Relaxed structures: R32 Ni3S2(10-11) on P4/nmm SrTiN2(001)

1 cell of Ni3S2(10-11) on 1 of SrTiN2(001), with [01-1-1] along [100]; the film is strained by −3.1% and −4.0% in the plane and +3.9% along its normal. The learned potential PET-MAD placed the film on the substrate, for up to three pairs of terminations. DFT then relaxed up to 6 Å on each side of the interface, with the rest of the substrate held and the rest of the film rigid, and the same atoms of each slab alone.

The interface (12 N, 9 Ni, 6 S, 6 Sr and 6 Ti atoms), relaxed in r2SCAN+rVV10:
39
Lattice="3.877 0 0 0 3.877 0 0 0 48" pbc="T T F"
Sr 0.007 1.942 7.233
N 1.942 0 7.39
Ti 1.94 0.003 9.205
N 3.875 0.002 9.865
N 1.935 1.941 9.867
Ti 0 1.94 10.523
N 0 1.939 12.351
Sr 1.939 0 12.458
Sr 0 1.939 14.948
N 1.939 0 15.054
Ti 1.939 0 16.883
N 0 0 17.549
N 1.939 1.939 17.549
Ti 0 1.939 18.215
N 0 1.939 20.044
Sr 1.939 0 20.15
Sr 0 1.939 22.64
N 1.939 0 22.747
Ti 1.954 3.875 24.567
N 1.963 1.936 25.208
N 0.02 3.874 25.223
Ti 0.032 1.935 25.886
N 0.05 1.93 27.706
Sr 1.992 0 27.948
Ni 0.061 1.944 29.564
S 1.992 1.981 30.478
Ni 1.879 0.044 31.437
S 3.853 0.044 32.594
Ni 2.866 1.989 32.555
Ni 3.863 0.964 34.597
S 1.93 1.955 34.63
Ni 1.915 3.86 35.665
Ni 2.91 1.937 36.731
S 0.018 3.874 36.717
Ni 0.056 0.902 38.735
S 1.988 1.923 38.773
Ni 1.961 3.844 39.854
Ni 3.054 1.947 40.778
S 0.05 0.011 40.933

The strained slab of R32 Ni3S2(10-11) alone (9 Ni and 6 S atoms), relaxed in r2SCAN+rVV10:
15
Lattice="3.877 0 0 0 3.877 0 0 0 24" pbc="T T F"
S 2.124 1.957 6.729
Ni 0.179 1.085 6.886
Ni 2.078 3.867 7.813
S 0.164 0.012 8.887
Ni 3.02 1.96 8.931
Ni 0.163 0.943 10.932
S 2.103 1.93 10.959
Ni 2.09 3.829 12.003
Ni 3.086 1.906 13.069
S 0.193 3.843 13.055
Ni 0.231 0.872 15.073
S 2.164 1.892 15.111
Ni 2.136 3.813 16.192
Ni 3.23 1.916 17.116
S 0.225 3.858 17.271
